Relaxed structures: P41212 Ti5Si4(100) on R3m InSe(0001)

1 cell of Ti5Si4(100) on 6 of InSe(0001), with [010] along [10-10]; the film is strained by +4.3% and −0.6% in the plane and −1.0% along its normal. The learned potential PET-MAD placed the film on the substrate, for up to three pairs of terminations. DFT then relaxed up to 6 Å on each side of the interface, with the rest of the substrate held and the rest of the film rigid, and the same atoms of each slab alone.

The interface (36 In, 36 Se, 32 Si and 40 Ti atoms), relaxed in r2SCAN+rVV10:
144
Lattice="0 6.9663 0 -12.066 0 0 0 0 50.4" pbc="T T F"
Se -12.061 0.006 7.109
Se -8.039 0.006 7.109
Se -4.017 0.006 7.109
Se -10.05 3.489 7.109
Se -6.028 3.489 7.109
Se -2.006 3.489 7.109
In -12.061 2.328 8.382
In -8.039 2.328 8.382
In -4.017 2.328 8.382
In -10.05 5.812 8.382
In -6.028 5.812 8.382
In -2.006 5.812 8.382
In -8.044 2.322 11.177
In -4.022 2.322 11.177
In 0 2.322 11.177
In -10.055 5.805 11.177
In -6.033 5.805 11.177
In -2.011 5.805 11.177
Se -8.044 0 12.448
Se -4.022 0 12.448
Se 0 0 12.448
Se -10.055 3.483 12.448
Se -6.033 3.483 12.448
Se -2.011 3.483 12.448
Se -8.044 2.322 15.552
Se -4.022 2.322 15.552
Se 0 2.322 15.552
Se -10.055 5.805 15.552
Se -6.033 5.805 15.552
Se -2.011 5.805 15.552
In -10.055 1.161 16.822
In -6.033 1.161 16.822
In -2.011 1.161 16.822
In -8.044 4.644 16.822
In -4.022 4.644 16.822
In 0 4.644 16.822
In -10.055 1.161 19.61
In -6.033 1.161 19.61
In -2.011 1.161 19.61
In -8.044 4.644 19.61
In -4.022 4.644 19.61
In 0 4.644 19.61
Se -8.044 2.322 20.88
Se -4.022 2.322 20.88
Se 0 2.322 20.88
Se -10.055 5.805 20.88
Se -6.033 5.805 20.88
Se -2.011 5.805 20.88
Se -10.055 1.161 23.984
Se -6.033 1.161 23.984
Se -2.011 1.161 23.984
Se -8.044 4.644 23.984
Se -4.022 4.644 23.984
Se 0 4.644 23.984
In -12.048 0.006 25.149
In -5.997 3.509 25.175
In -4.04 0.002 25.256
In -10.077 3.506 25.29
In -2.002 3.463 25.279
In -8.044 6.941 25.401
In -6.751 3.86 27.845
In -0.231 6.749 27.941
In -2.631 3.624 27.989
In -3.865 6.236 27.981
In -9.623 3.31 28.073
In -8.073 0.753 28.384
Se -5.548 1.735 28.887
Se -0.126 4.233 28.931
Se -2.286 1.176 29.084
Se -5.574 5.339 29.93
Se -9.203 5.292 30.062
Se -11.195 0.869 30.172
Si -8.435 1.813 30.952
Ti -6.076 2.99 31.077
Ti -11.692 5.437 31.122
Ti -7.244 6.523 31.392
Ti -1.166 1.436 31.496
Si -2.11 5.972 31.554
Si -3.636 2.706 32.122
Ti -9.097 3.999 32.136
Ti -4.478 5.221 32.247
Ti -10.227 0.817 32.546
Si -5.259 0.98 32.492
Si -11.572 3.285 32.584
Si -6.761 4.387 33.151
Si -0.559 6.543 33.256
Ti -7.537 1.796 33.395
Ti -2.978 0.542 33.505
Ti -1.912 4.102 33.522
Si -8.519 6.076 33.628
Si -9.797 2.75 34.251
Ti -4.932 3.021 34.524
Ti -6.08 6.538 34.461
Ti -0.041 1.684 34.552
Ti -10.929 5.163 34.563
Si -3.779 5.476 34.798
Si -2.475 2.06 35.446
Ti -9.033 0.662 35.498
Ti -7.917 4.059 35.52
Ti -1.511 6.373 35.668
Si -6.594 1.576 35.874
Si -0.756 3.763 35.859
Si -11.346 0.306 36.527
Si -5.481 5.075 36.465
Ti -10.573 2.897 36.697
Ti -4.137 0.563 36.799
Ti -3.067 4.143 36.842
Si -9.616 5.551 36.878
Si -8.323 2.023 37.532
Ti -1.143 1.69 37.825
Ti -12.017 5.125 37.804
Ti -7.162 6.516 37.833
Ti -6.005 3.072 37.85
Si -2.276 6.187 38.121
Si -3.576 2.652 38.75
Ti -9.116 4.059 38.797
Ti -10.185 0.669 38.853
Ti -4.538 5.31 38.907
Si -5.303 0.94 39.112
Si -11.538 3.104 39.198
Si -6.785 4.458 39.753
Si -0.583 6.647 39.789
Ti -7.548 1.84 39.972
Ti -1.889 4.165 40.082
Ti -2.996 0.598 40.168
Si -8.519 6.151 40.185
Si -9.81 2.651 40.827
Ti -4.917 3.023 41.039
Ti -10.985 5.11 41.025
Ti -6.112 6.586 41.095
Ti -0.058 1.671 41.256
Si -3.775 5.456 41.336
Ti -8.011 4.114 41.963
Si -2.523 2.117 42.133
Ti -8.958 0.626 42.159
Ti -1.573 6.381 42.305
Si -6.646 1.768 42.473
Si -0.735 3.917 42.536
Ti -4.281 0.394 42.968
Si -5.503 4.936 42.968
Si -11.258 0.166 43.151
Ti -10.517 2.916 43.223
Ti -3.125 4.242 43.382
Si -9.702 5.373 43.379

The strained slab of P41212 Ti5Si4(100) alone (32 Si and 40 Ti atoms), relaxed in r2SCAN+rVV10:
72
Lattice="0 6.9663 0 -12.066 0 0 0 0 25.6" pbc="T T F"
Si -8.392 1.759 6.511
Ti -6.196 2.987 6.877
Ti -11.62 5.447 6.989
Si -2.006 6.082 7.156
Ti -7.191 6.524 7.168
Ti -1.056 1.545 7.317
Si -3.609 2.761 7.694
Ti -9.033 3.964 7.745
Ti -4.456 5.266 7.912
Ti -10.226 0.791 8.103
Si -5.228 0.944 8.051
Si -11.522 3.291 8.215
Si -6.734 4.434 8.812
Si -0.506 6.596 8.936
Ti -7.513 1.828 9.041
Ti -2.927 0.589 9.121
Ti -1.871 4.161 9.134
Si -8.554 6.067 9.257
Si -9.759 2.752 9.879
Ti -4.905 3.062 10.139
Ti -6.074 6.561 10.096
Ti -0.03 1.73 10.198
Ti -10.915 5.165 10.21
Si -3.758 5.516 10.431
Ti -9.003 0.678 11.147
Si -2.465 2.087 11.086
Ti -7.897 4.07 11.187
Ti -1.498 6.405 11.315
Si -6.57 1.607 11.511
Si -0.747 3.8 11.491
Si -5.464 5.099 12.103
Si -11.329 0.33 12.165
Ti -10.556 2.921 12.335
Ti -4.12 0.587 12.437
Ti -3.05 4.167 12.48
Si -9.599 5.575 12.516
Si -8.306 2.047 13.17
Ti -12 5.149 13.443
Ti -1.126 1.714 13.463
Ti -5.989 3.096 13.488
Ti -7.145 6.54 13.47
Si -2.259 6.211 13.759
Si -3.559 2.676 14.388
Ti -9.099 4.083 14.435
Ti -10.168 0.693 14.491
Ti -4.521 5.334 14.545
Si -5.286 0.964 14.75
Si -11.521 3.128 14.836
Si -6.768 4.482 15.391
Si -0.566 6.671 15.428
Ti -7.531 1.864 15.61
Ti -1.872 4.189 15.72
Ti -2.979 0.622 15.806
Si -8.502 6.176 15.823
Si -9.793 2.675 16.465
Ti -4.9 3.047 16.677
Ti -10.968 5.135 16.663
Ti -6.095 6.61 16.733
Ti -0.041 1.695 16.894
Si -3.758 5.48 16.974
Ti -7.995 4.138 17.601
Ti -8.941 0.65 17.797
Si -2.506 2.141 17.771
Ti -1.556 6.405 17.943
Si -6.629 1.792 18.111
Si -0.718 3.941 18.174
Ti -4.264 0.418 18.606
Si -5.486 4.96 18.606
Si -11.241 0.19 18.789
Ti -10.5 2.94 18.861
Ti -3.108 4.266 19.02
Si -9.685 5.397 19.017

The interface (36 In, 36 Se, 32 Si and 40 Ti atoms), relaxed in r2SCAN+rVV10:
144
Lattice="0 6.9663 0 -12.066 0 0 0 0 50.4" pbc="T T F"
Se -12.061 0.006 6.632
Se -8.039 0.006 6.632
Se -4.017 0.006 6.632
Se -10.05 3.489 6.632
Se -6.028 3.489 6.632
Se -2.006 3.489 6.632
In -12.061 2.328 7.905
In -8.039 2.328 7.905
In -4.017 2.328 7.905
In -10.05 5.812 7.905
In -6.028 5.812 7.905
In -2.006 5.812 7.905
In -8.044 2.322 10.7
In -4.022 2.322 10.7
In 0 2.322 10.7
In -10.055 5.805 10.7
In -6.033 5.805 10.7
In -2.011 5.805 10.7
Se -8.044 0 11.971
Se -4.022 0 11.971
Se 0 0 11.971
Se -10.055 3.483 11.971
Se -6.033 3.483 11.971
Se -2.011 3.483 11.971
Se -8.044 2.322 15.075
Se -4.022 2.322 15.075
Se 0 2.322 15.075
Se -10.055 5.805 15.075
Se -6.033 5.805 15.075
Se -2.011 5.805 15.075
In -10.055 1.161 16.345
In -6.033 1.161 16.345
In -2.011 1.161 16.345
In -8.044 4.644 16.345
In -4.022 4.644 16.345
In 0 4.644 16.345
In -10.055 1.161 19.133
In -6.033 1.161 19.133
In -2.011 1.161 19.133
In -8.044 4.644 19.133
In -4.022 4.644 19.133
In 0 4.644 19.133
Se -8.044 2.322 20.403
Se -4.022 2.322 20.403
Se 0 2.322 20.403
Se -10.055 5.805 20.403
Se -6.033 5.805 20.403
Se -2.011 5.805 20.403
Se -10.055 1.161 23.507
Se -6.033 1.161 23.507
Se -2.011 1.161 23.507
Se -8.044 4.644 23.507
Se -4.022 4.644 23.507
Se 0 4.644 23.507
In -2.044 3.495 24.735
In -12.043 0.038 24.842
In -4.021 0.042 24.798
In -6.058 3.437 24.84
In -10.057 3.488 24.752
In -8.018 6.961 24.775
In -0.951 1.961 26.842
In -9.419 3.073 27.463
In -4.604 6.443 27.516
In -8.194 0.401 27.558
In -5.76 3.807 27.675
Se -1.841 6.696 28.349
Se -8.036 4.906 28.775
Se -5.987 1.307 28.928
In -10.759 6.564 28.901
Se -11.761 3.053 28.971
Se -2.965 3.341 29.011
Ti -1.003 4.972 30.229
Si -3.316 6.375 30.171
Ti -1.867 1.603 30.488
Se -8.965 2.156 30.739
Ti -3.943 4.111 31.189
Si -10.619 5.3 31.381
Ti -5.176 0.332 31.521
Ti -11.406 2.756 31.467
Si -0.112 0.114 31.674
Si -6.345 4.845 31.714
Si -1.616 3.684 32.328
Si -7.383 1.6 32.379
Ti -2.391 6.26 32.53
Ti -9.816 0.529 32.583
Si -3.415 2.001 32.646
Ti -8.909 3.967 32.756
Si -4.656 5.377 33.34
Ti -0.985 1.542 33.609
Ti -5.775 2.997 33.705
Ti -11.902 5.037 33.702
Ti -6.983 6.403 33.654
Si -10.722 2.538 33.953
Ti -3.883 0.478 34.603
Si -9.419 6.018 34.571
Ti -2.8 4.034 34.655
Ti -8.442 1.705 34.784
Si -7.696 4.341 35.011
Si -1.463 6.522 35.023
Si -6.202 0.832 35.63
Si -0.368 3 35.59
Ti -5.436 5.193 35.825
Ti -11.073 0.553 35.906
Si -4.48 2.536 35.998
Ti -10.011 3.943 35.961
Si -3.187 6.064 36.652
Ti -6.881 2.962 36.925
Ti -8.073 6.397 36.946
Ti -2.026 1.572 36.953
Ti -0.869 5.016 36.971
Si -9.206 1.9 37.242
Ti -3.963 4.016 37.931
Si -10.526 5.424 37.896
Ti -5.05 0.45 37.978
Ti -11.474 2.776 38.074
Si -0.174 0.183 38.251
Si -6.38 4.973 38.311
Si -7.489 1.453 38.878
Si -1.65 3.625 38.894
Ti -2.414 6.239 39.111
Ti -8.828 3.923 39.187
Ti -9.924 0.536 39.264
Si -3.376 1.927 39.319
Si -4.665 5.418 39.988
Ti -5.847 2.949 40.231
Ti -11.857 5.051 40.186
Ti -0.971 1.491 40.27
Ti -6.993 6.437 40.319
Si -10.702 2.618 40.503
Ti -2.866 3.936 41.118
Si -9.487 5.952 41.182
Ti -3.779 0.501 41.295
Ti -8.426 1.701 41.337
Si -7.691 4.29 41.55
Si -1.51 6.302 41.621
Si -0.331 3.155 42.112
Ti -11.088 0.747 42.258
Si -6.084 0.849 42.342
Ti -5.431 5.18 42.439
Ti -9.972 3.792 42.636
Si -4.597 2.722 42.651
Ti -8.012 6.41 43.196
Ti -7.096 2.951 43.504
Si -9.249 1.627 43.822

The strained slab of P41212 Ti5Si4(100) alone (32 Si and 40 Ti atoms), relaxed in r2SCAN+rVV10:
72
Lattice="0 6.9663 0 -12.066 0 0 0 0 26.88" pbc="T T F"
Si -3.234 6.373 6.49
Ti -1.082 5.053 6.885
Ti -1.986 1.57 7.172
Ti -3.934 4.215 7.712
Si -10.65 5.247 7.77
Ti -11.471 2.798 7.917
Si -0.071 0.149 8.061
Ti -5.078 0.229 8.11
Si -6.354 4.82 8.25
Si -7.553 1.685 8.749
Si -1.65 3.668 8.823
Ti -9.813 0.529 9.05
Ti -2.409 6.271 9.034
Si -3.478 2.021 9.186
Ti -8.914 4.033 9.248
Si -4.676 5.335 9.883
Ti -0.988 1.538 10.08
Ti -6.991 6.47 10.122
Ti -5.834 2.93 10.189
Ti -11.898 5.034 10.167
Si -10.729 2.555 10.385
Si -9.431 6.043 11.045
Ti -3.906 0.463 11.115
Ti -2.801 4.05 11.188
Ti -8.463 1.728 11.27
Si -7.704 4.358 11.496
Si -1.473 6.513 11.501
Si -6.22 0.841 12.13
Si -0.37 2.999 12.076
Ti -5.453 5.197 12.329
Ti -11.08 0.57 12.392
Ti -10.028 3.948 12.432
Si -4.491 2.542 12.49
Si -3.198 6.07 13.144
Ti -2.037 1.578 13.445
Ti -6.892 2.968 13.417
Ti -8.084 6.403 13.438
Ti -0.88 5.021 13.462
Si -9.217 1.906 13.733
Ti -3.974 4.022 14.422
Si -10.537 5.43 14.387
Ti -5.061 0.456 14.469
Ti -11.485 2.783 14.565
Si -0.185 0.189 14.743
Si -6.391 4.979 14.803
Si -7.5 1.459 15.37
Si -1.661 3.631 15.386
Ti -2.425 6.245 15.602
Ti -8.839 3.929 15.678
Ti -9.935 0.542 15.755
Si -3.387 1.933 15.81
Si -4.676 5.424 16.48
Ti -5.858 2.955 16.723
Ti -11.868 5.057 16.677
Ti -0.982 1.497 16.761
Ti -7.004 6.443 16.81
Si -10.713 2.624 16.994
Ti -2.877 3.942 17.61
Si -9.498 5.957 17.673
Ti -3.79 0.507 17.787
Ti -8.437 1.707 17.828
Si -7.703 4.296 18.041
Si -1.521 6.308 18.113
Si -0.342 3.161 18.604
Ti -11.099 0.753 18.749
Si -6.095 0.855 18.834
Ti -5.442 5.186 18.93
Si -4.608 2.728 19.143
Ti -9.983 3.799 19.128
Ti -8.023 6.416 19.688
Ti -7.107 2.957 19.996
Si -9.26 1.633 20.314

The interface (36 In, 36 Se, 32 Si and 40 Ti atoms), relaxed in r2SCAN+rVV10:
144
Lattice="0 6.9663 0 -12.066 0 0 0 0 50.4" pbc="T T F"
Se -12.061 0.006 6.908
Se -8.039 0.006 6.908
Se -4.017 0.006 6.908
Se -10.05 3.489 6.908
Se -6.028 3.489 6.908
Se -2.006 3.489 6.908
In -12.061 2.328 8.181
In -8.039 2.328 8.181
In -4.017 2.328 8.181
In -10.05 5.812 8.181
In -6.028 5.812 8.181
In -2.006 5.812 8.181
In -8.044 2.322 10.977
In -4.022 2.322 10.977
In 0 2.322 10.977
In -10.055 5.805 10.977
In -6.033 5.805 10.977
In -2.011 5.805 10.977
Se -8.044 0 12.247
Se -4.022 0 12.247
Se 0 0 12.247
Se -10.055 3.483 12.247
Se -6.033 3.483 12.247
Se -2.011 3.483 12.247
Se -8.044 2.322 15.352
Se -4.022 2.322 15.352
Se 0 2.322 15.352
Se -10.055 5.805 15.352
Se -6.033 5.805 15.352
Se -2.011 5.805 15.352
In -10.055 1.161 16.621
In -6.033 1.161 16.621
In -2.011 1.161 16.621
In -8.044 4.644 16.621
In -4.022 4.644 16.621
In 0 4.644 16.621
In -10.055 1.161 19.409
In -6.033 1.161 19.409
In -2.011 1.161 19.409
In -8.044 4.644 19.409
In -4.022 4.644 19.409
In 0 4.644 19.409
Se -8.044 2.322 20.68
Se -4.022 2.322 20.68
Se 0 2.322 20.68
Se -10.055 5.805 20.68
Se -6.033 5.805 20.68
Se -2.011 5.805 20.68
Se -10.055 1.161 23.784
Se -6.033 1.161 23.784
Se -2.011 1.161 23.784
Se -8.044 4.644 23.784
Se -4.022 4.644 23.784
Se 0 4.644 23.784
In -4.005 6.96 24.943
In -10.075 3.465 25.023
In -12.054 6.942 25.04
In -8.053 0.033 25.052
In -6.025 3.496 25.07
In -2.015 3.533 25.209
In -9.512 4.04 27.665
In -4.136 6.335 27.725
In -8.442 6.643 27.793
In -0.368 0.32 27.857
In -6.617 3.043 27.854
In -1.718 3.034 28.095
Se -10.22 1.522 28.946
Se -6.235 0.561 28.966
Se -11.806 4.772 28.966
Se -4.349 4.025 29.227
Se -2.453 0.08 29.801
Se -8.045 3.882 30.491
Ti -3.195 2.272 30.897
Ti -10.584 3.594 31.07
Si -9.631 0.885 31.179
Ti -4.218 5.873 31.324
Si -5.492 1.393 31.524
Si -11.293 6.163 31.487
Si -0.79 2.551 31.96
Si -6.462 4.66 32.136
Ti -1.516 0.034 32.184
Ti -8.93 5.651 32.263
Ti -7.983 2.267 32.524
Si -2.525 4.2 32.454
Si -3.746 0.923 33.085
Ti -0.098 4.673 33.311
Ti -11.013 1.255 33.433
Ti -6.055 6.792 33.438
Ti -4.886 3.293 33.52
Si -9.836 3.709 33.659
Si -8.522 0.201 34.273
Ti -2.996 5.787 34.314
Ti -1.884 2.252 34.426
Ti -7.548 4.527 34.511
Si -0.576 6.694 34.721
Si -6.801 1.889 34.76
Si -11.527 3.244 35.318
Si -5.301 5.403 35.386
Ti -4.533 1.053 35.56
Ti -10.168 5.677 35.625
Ti -9.123 2.293 35.674
Si -3.558 3.747 35.777
Si -2.286 0.175 36.379
Ti -12.034 1.224 36.697
Ti -5.98 3.277 36.651
Ti -1.125 4.667 36.679
Ti -7.172 6.808 36.672
Si -8.305 4.339 36.968
Si -9.625 0.815 37.622
Ti -3.062 2.223 37.657
Ti -4.149 5.788 37.704
Ti -10.573 3.462 37.8
Si -5.486 1.277 38.038
Si -11.329 6.06 37.981
Si -0.758 2.58 38.639
Si -6.579 4.779 38.613
Ti -1.519 6.955 38.811
Ti -7.922 2.313 38.933
Si -2.471 4.307 39.034
Ti -9.015 5.703 38.986
Si -3.768 0.864 39.709
Ti -10.942 1.206 39.901
Ti -0.052 4.66 39.937
Ti -4.906 3.329 40.008
Ti -6.084 6.775 40.034
Si -9.783 3.633 40.25
Si -8.554 0.306 40.865
Ti -1.906 2.237 40.977
Ti -2.947 5.787 40.989
Ti -7.527 4.541 41.074
Si -0.525 6.76 41.197
Si -6.756 1.954 41.307
Si -11.53 3.104 41.915
Ti -10.233 5.608 41.992
Si -5.239 5.425 42.059
Ti -4.489 1.105 42.204
Ti -9.058 2.391 42.367
Si -3.628 3.619 42.459
Ti -1.047 4.869 42.826
Ti -7.198 6.81 42.947
Si -2.041 0.326 42.958
Ti -11.645 0.943 43.152
Ti -6.201 3.352 43.256
Si -8.402 4.599 43.552

The strained slab of P41212 Ti5Si4(100) alone (32 Si and 40 Ti atoms), relaxed in r2SCAN+rVV10:
72
Lattice="0 6.9663 0 -12.066 0 0 0 0 25.6" pbc="T T F"
Si -9.694 0.973 6.612
Ti -3.118 2.145 6.557
Ti -10.543 3.453 6.741
Si -11.232 6.183 6.754
Si -5.484 1.42 6.972
Ti -4.279 5.937 6.991
Si -0.74 2.506 7.413
Si -6.614 4.59 7.471
Ti -1.526 0.016 7.642
Si -2.509 4.242 7.825
Ti -8.928 5.713 7.776
Ti -8.001 2.257 7.981
Si -3.752 0.913 8.607
Ti -0.038 4.717 8.706
Ti -10.985 1.268 8.947
Ti -4.901 3.321 8.927
Ti -6.076 6.757 8.863
Si -9.804 3.715 9.133
Si -8.522 0.22 9.758
Ti -2.99 5.776 9.779
Ti -1.887 2.247 9.854
Ti -7.524 4.517 9.979
Si -6.778 1.897 10.214
Si -0.572 6.691 10.176
Si -11.525 3.266 10.774
Si -5.291 5.419 10.856
Ti -4.532 1.065 11.044
Ti -9.108 2.309 11.148
Ti -10.168 5.695 11.091
Si -3.551 3.737 11.22
Si -2.281 0.186 11.846
Ti -5.975 3.288 12.118
Ti -1.12 4.678 12.146
Ti -7.167 6.819 12.139
Ti -12.03 1.234 12.164
Si -8.3 4.35 12.434
Si -9.621 0.826 13.089
Ti -3.058 2.234 13.124
Ti -4.144 5.8 13.171
Ti -10.569 3.473 13.267
Si -11.324 6.071 13.447
Si -5.481 1.288 13.505
Si -0.754 2.591 14.106
Si -6.574 4.79 14.079
Ti -1.514 0 14.277
Ti -7.917 2.324 14.399
Si -2.467 4.318 14.501
Ti -9.01 5.714 14.452
Si -3.763 0.875 15.176
Ti -10.937 1.217 15.367
Ti -0.048 4.671 15.403
Ti -4.902 3.34 15.475
Ti -6.079 6.786 15.501
Si -9.778 3.644 15.717
Si -8.55 0.317 16.332
Ti -1.902 2.248 16.444
Ti -7.523 4.552 16.54
Ti -2.942 5.798 16.456
Si -0.52 6.771 16.663
Si -6.752 1.965 16.774
Si -11.526 3.115 17.382
Si -5.235 5.436 17.526
Ti -10.228 5.619 17.459
Ti -4.484 1.116 17.67
Ti -9.053 2.402 17.834
Si -3.624 3.63 17.926
Ti -1.042 4.88 18.293
Si -2.036 0.337 18.425
Ti -7.193 6.821 18.414
Ti -11.64 0.954 18.619
Ti -6.196 3.362 18.722
Si -8.397 4.61 19.019
